Relaxed structures: I-43d Sc4C3(100) on I4/mmm CaO2(001)

1 cell of Sc4C3(100) on 5 of CaO2(001), with [001] along [120]; the film is strained by +1.7% and +1.7% in the plane and −0.7% along its normal. The learned potential PET-MAD placed the film on the substrate, for up to three pairs of terminations. DFT then relaxed up to 6 Å on each side of the interface, with the rest of the substrate held and the rest of the film rigid, and the same atoms of each slab alone.

The interface (39 C, 30 Ca, 60 O and 52 Sc atoms), relaxed in r2SCAN+rVV10:
181
Lattice="3.2731 6.5462 0 -6.5462 3.2731 0 0 0 56" pbc="T T F"
O -3.276 3.264 6.77
O -0.002 3.264 6.77
O -3.276 6.537 6.77
O -0.003 6.537 6.77
O -3.276 9.81 6.77
Ca -1.639 1.629 7.592
Ca -4.912 4.902 7.592
Ca -1.639 4.902 7.592
Ca 1.634 4.902 7.592
Ca -1.639 8.175 7.592
O -3.273 3.267 8.279
O 0 3.267 8.279
O -3.273 6.54 8.279
O 0 6.54 8.279
O -3.273 9.813 8.279
O -1.651 1.641 10.131
O -4.924 4.914 10.131
O -1.651 4.914 10.131
O 1.622 4.914 10.131
O -1.651 8.188 10.131
Ca -3.283 3.274 10.893
Ca -0.01 3.274 10.893
Ca -3.283 6.547 10.893
Ca -0.01 6.547 10.893
Ca 3.264 6.547 10.893
O -1.637 1.637 11.629
O -4.91 4.91 11.629
O -1.637 4.91 11.629
O 1.637 4.91 11.629
O -1.637 8.183 11.629
O 0 0 13.442
O -3.273 3.273 13.442
O 0 3.273 13.442
O -3.273 6.546 13.442
O 0 6.546 13.442
Ca -1.637 1.637 14.194
Ca -4.91 4.91 14.194
Ca -1.637 4.91 14.194
Ca 1.637 4.91 14.194
Ca -1.637 8.183 14.194
O 0 0 14.946
O -3.273 3.273 14.946
O 0 3.273 14.946
O -3.273 6.546 14.946
O 0 6.546 14.946
O -1.637 1.637 16.759
O -4.91 4.91 16.759
O -1.637 4.91 16.759
O 1.637 4.91 16.759
O -1.637 8.183 16.759
Ca 0 0 17.511
Ca -3.273 3.273 17.511
Ca 0 3.273 17.511
Ca -3.273 6.546 17.511
Ca 0 6.546 17.511
O -1.637 1.637 18.263
O -4.91 4.91 18.263
O -1.637 4.91 18.263
O 1.637 4.91 18.263
O -1.637 8.183 18.263
O 0 0 20.076
O -3.273 3.273 20.076
O 0 3.273 20.076
O -3.273 6.546 20.076
O 0 6.546 20.076
Ca -1.641 4.918 20.541
Ca -4.926 4.915 20.607
Ca -1.668 1.649 21.085
Ca 1.66 4.938 21.059
Ca -1.651 8.2 21.057
O -0.057 3.343 21.537
O -6.482 3.397 21.565
O -3.253 3.411 21.569
O -3.315 6.436 21.556
O -0.105 6.465 21.551
O -1.636 8.137 23.408
O -1.656 1.646 23.525
O 1.625 4.959 23.471
Ca -0.074 3.357 23.727
Ca 0.052 6.584 23.808
Ca -3.27 6.646 23.861
Ca -3.395 3.154 23.98
Ca 3.247 6.505 23.978
O -4.996 5.138 24.07
O -1.666 4.934 24.356
O -4.98 3.226 25.787
O 0.205 3.691 26.124
Sc -5.068 5.173 26.072
Sc -1.722 4.637 26.292
O -2.503 2.701 26.419
O -3.304 6.041 26.386
O 2.374 6.207 26.597
Sc -4.318 2.358 27.328
C 0.087 2.99 27.452
Sc -1.48 1.37 27.568
Sc 0.989 4.979 27.7
C -0.782 6.352 27.941
C -3.476 9.175 27.852
Sc -2.936 6.859 28.197
C -3.831 4.121 28.605
C -3.522 5.039 29.428
Sc 0.771 2.286 29.452
Sc -1.388 4.092 29.485
C -1.724 1.867 29.774
C 1.231 4.404 29.877
Sc 2.801 6.054 30.071
Sc -0.161 6.876 30.062
C -1.955 8.048 30.773
Sc -4.003 3.293 31.214
Sc -3.206 6.311 31.294
C -5.655 4.726 31.6
C -1.529 4.799 31.584
Sc -1.311 2 31.949
Sc 0.668 4.337 31.948
C 1.314 6.441 32.498
Sc -0.791 7.09 33.04
Sc -3.129 9.067 33.04
C -3.534 2.729 33.387
C -3.654 6.88 33.386
Sc -2.104 4.46 33.734
Sc -5.085 5.149 33.734
C -0.322 3.168 34.282
Sc -1.614 1.384 34.824
Sc 0.969 4.951 34.825
C -6.428 3.229 35.173
C -0.764 6.381 35.173
Sc -4.242 2.7 35.518
Sc -2.948 6.91 35.519
C -3.596 4.805 36.068
Sc 0.846 2.18 36.61
Sc -1.492 4.157 36.61
C -2.017 1.971 36.957
C 1.376 4.365 36.957
Sc 2.805 6.097 37.305
Sc -0.175 6.786 37.304
C -1.959 8.077 37.853
Sc -3.941 3.314 38.395
Sc -3.25 6.294 38.394
C -5.674 4.745 38.743
C -1.518 4.865 38.743
Sc -1.311 2 39.09
Sc 0.668 4.337 39.089
C 1.314 6.441 39.639
Sc -0.791 7.09 40.181
Sc -3.129 9.067 40.18
C -3.534 2.729 40.527
C -3.654 6.88 40.527
Sc -2.104 4.46 40.875
Sc -5.085 5.149 40.875
C -0.322 3.168 41.423
Sc -1.614 1.384 41.964
Sc 0.969 4.951 41.966
C -6.428 3.229 42.314
C -0.764 6.381 42.314
Sc -4.242 2.7 42.659
Sc -2.948 6.91 42.66
C -3.596 4.805 43.209
Sc 0.846 2.18 43.751
Sc -1.492 4.157 43.751
C 1.449 4.316 44.04
C -1.966 1.987 44.121
Sc 2.761 6.092 44.447
Sc -0.179 6.818 44.416
C -1.904 8.169 45.115
Sc -3.817 3.388 45.492
Sc -3.316 6.429 45.585
C -1.549 5.044 45.793
C -5.539 4.866 45.971
Sc 0.551 4.34 46.149
Sc -1.264 1.884 46.32
C 1.349 6.338 46.485
Sc -0.616 7.114 47.221
Sc -2.771 9.171 47.237
C -3.28 2.69 47.646
Sc -2.235 4.696 47.826
C -3.496 6.917 47.84
Sc -5.318 5.359 48.181
C -0.254 3.793 48.443
C -0.48 0.594 48.786
Sc 1.624 5.132 48.794
Sc -1.648 2.264 49.31

The strained slab of I-43d Sc4C3(100) alone (39 C and 52 Sc atoms), relaxed in r2SCAN+rVV10:
91
Lattice="3.2731 6.5462 0 -6.5462 3.2731 0 0 0 35.84" pbc="T T F"
Sc 1.024 2.269 6.495
Sc -1.831 5.242 6.812
C -0.284 3.791 7.391
Sc 1.156 5.498 7.698
C -3.851 5.896 7.725
Sc -1.653 2.035 7.79
C 0.181 0.6 7.94
C -0.503 6.984 7.97
Sc -4.108 3.602 8.313
Sc -2.562 7.718 8.44
C -3.192 5.576 9.013
Sc 1.092 2.881 9.366
Sc -1.215 4.711 9.561
C 1.469 5.054 9.817
C -1.925 2.599 9.896
Sc -0.291 0.201 10.149
Sc 0.007 7.366 10.159
C -1.815 8.67 10.612
Sc -3.767 3.871 11.238
Sc -3.044 6.859 11.251
C -5.456 5.364 11.575
C -1.289 5.509 11.65
Sc -1.106 2.587 11.953
Sc 0.872 4.924 11.952
C 1.518 7.028 12.502
Sc -6.197 3.108 13.044
Sc -0.586 7.677 13.044
C -3.329 3.316 13.391
C -3.449 7.467 13.391
Sc -1.9 5.048 13.739
Sc -4.88 5.736 13.738
C -0.117 3.755 14.287
Sc -1.409 1.972 14.828
Sc 1.174 5.538 14.829
C -6.223 3.816 15.177
C -0.559 6.968 15.177
Sc -4.037 3.287 15.523
Sc -2.743 7.497 15.523
C -3.391 5.392 16.072
Sc 1.05 2.767 16.615
Sc -1.288 4.745 16.614
C -1.812 2.558 16.961
C 1.581 4.952 16.961
Sc -0.263 0.138 17.309
Sc 0.03 7.373 17.309
C -1.754 8.664 17.857
Sc -3.736 3.901 18.399
Sc -3.046 6.881 18.398
C -5.469 5.332 18.748
C -1.314 5.452 18.748
Sc -1.106 2.587 19.094
Sc 0.872 4.924 19.093
C 1.518 7.028 19.643
Sc -6.197 3.108 20.184
Sc -0.586 7.677 20.185
C -3.329 3.316 20.532
C -3.449 7.467 20.531
Sc -1.9 5.048 20.879
Sc -4.88 5.736 20.879
C -0.117 3.755 21.427
Sc -1.409 1.972 21.969
Sc 1.174 5.538 21.97
C -6.223 3.816 22.318
C -0.559 6.968 22.318
Sc -4.037 3.287 22.663
Sc -2.743 7.497 22.664
C -3.391 5.392 23.213
Sc 1.05 2.767 23.755
Sc -1.288 4.745 23.755
C 1.653 4.904 24.044
C -1.761 2.574 24.125
Sc 0.026 7.405 24.421
Sc 2.966 6.679 24.451
C -1.699 8.756 25.119
Sc -3.612 3.975 25.496
Sc -3.111 7.016 25.59
C -1.344 5.631 25.797
C -5.334 5.453 25.976
Sc 0.755 4.928 26.153
Sc -1.059 2.471 26.324
C 1.553 6.925 26.489
Sc -5.839 3.212 27.241
Sc -0.411 7.701 27.226
C -3.075 3.277 27.65
Sc -2.03 5.283 27.83
C -3.292 7.505 27.844
Sc -5.113 5.947 28.186
C -0.049 4.38 28.447
C -0.275 1.181 28.79
Sc 1.829 5.719 28.798
Sc -1.443 2.852 29.314
